Relaxed structures: P63/mmc BN(0001) on P63/mmc Li3P(0001)

3 cells of BN(0001) on 1 of Li3P(0001), with [01-10] along [11-20]; the film is strained by −2.6% and −2.6% in the plane and −1.5% along its normal. The learned potential PET-MAD placed the film on the substrate, for up to three pairs of terminations. DFT then relaxed up to 6 Å on each side of the interface, with the rest of the substrate held and the rest of the film rigid, and the same atoms of each slab alone.

The interface (18 B, 18 Li, 18 N and 6 P atoms), relaxed in r2SCAN+rVV10:
60
Lattice="4.221 0 0 -2.1105 3.6555 0 0 0 53.76" pbc="T T F"
Li 2.112 1.22 6.947
P -0.001 2.437 8.081
Li 4.221 0 8.194
Li 2.109 1.218 9.37
Li -0.002 2.437 10.606
Li 0 0 11.845
P 2.11 1.218 11.845
Li 0 2.437 13.096
Li 2.11 1.218 14.36
Li 0 0 15.611
P 0 2.437 15.611
Li 2.11 1.218 16.863
Li 0 2.437 18.127
Li 0 0 19.378
P 2.11 1.218 19.378
Li 0 2.437 20.629
Li 2.11 1.218 21.894
Li 4.219 0.002 23.127
P 0.001 2.437 23.135
Li 2.109 1.22 24.398
Li 0 2.439 25.631
Li -0.001 0.002 26.861
P 2.107 1.222 26.948
Li -0.003 2.442 28.055
N -0.001 2.452 30.415
B 1.407 0.023 30.545
B 3.511 1.229 30.546
B 1.412 2.446 30.545
N -0.001 0.013 30.573
N 2.111 1.233 30.681
B 0.013 0.05 33.838
N 1.42 0.05 33.841
N -0.691 1.268 33.838
B 2.123 1.269 33.833
B 0.012 2.487 33.842
N 1.419 2.487 33.839
N 0.016 0.057 37.09
B 1.423 0.057 37.09
B -0.688 1.275 37.09
N 2.126 1.275 37.09
N 0.016 2.494 37.09
B 1.423 2.494 37.09
B 0.016 0.057 40.276
N 1.423 0.057 40.276
N -0.688 1.275 40.276
B 2.126 1.275 40.276
B 0.016 2.494 40.276
N 1.423 2.494 40.276
N 0.016 0.033 43.551
B 1.424 0.033 43.552
B -0.686 1.251 43.552
N 2.127 1.252 43.551
N 0.016 2.47 43.551
B 1.424 2.47 43.552
B 0.026 0.059 46.833
N 1.433 0.059 46.829
N -0.677 1.277 46.829
B 2.137 1.277 46.833
B 0.026 2.496 46.833
N 1.433 2.495 46.829

The strained slab of P63/mmc BN(0001) alone (18 B and 18 N atoms), relaxed in r2SCAN+rVV10:
36
Lattice="4.221 0 0 -2.1105 3.6555 0 0 0 30.24" pbc="T T F"
N 0.029 0.06 6.966
B 1.436 0.06 6.969
B -0.674 1.279 6.969
N 2.14 1.279 6.966
N 0.029 2.497 6.966
B 1.436 2.497 6.969
B 0.025 0.063 10.256
N 1.431 0.063 10.255
N -0.679 1.281 10.255
B 2.135 1.281 10.255
B 0.024 2.5 10.255
N 1.432 2.5 10.255
N 0.027 0.07 13.529
B 1.434 0.07 13.529
B -0.677 1.289 13.529
N 2.137 1.289 13.529
N 0.027 2.507 13.529
B 1.434 2.507 13.529
B 0.027 0.07 16.715
N 1.434 0.07 16.715
N -0.677 1.289 16.715
B 2.137 1.289 16.715
B 0.027 2.507 16.715
N 1.434 2.507 16.715
N 0.027 0.047 19.99
B 1.435 0.047 19.99
B -0.676 1.265 19.99
N 2.138 1.265 19.99
N 0.027 2.484 19.99
B 1.435 2.484 19.99
B 0.037 0.072 23.272
N 1.444 0.072 23.267
N -0.666 1.291 23.267
B 2.148 1.291 23.272
B 0.037 2.51 23.272
N 1.444 2.509 23.267
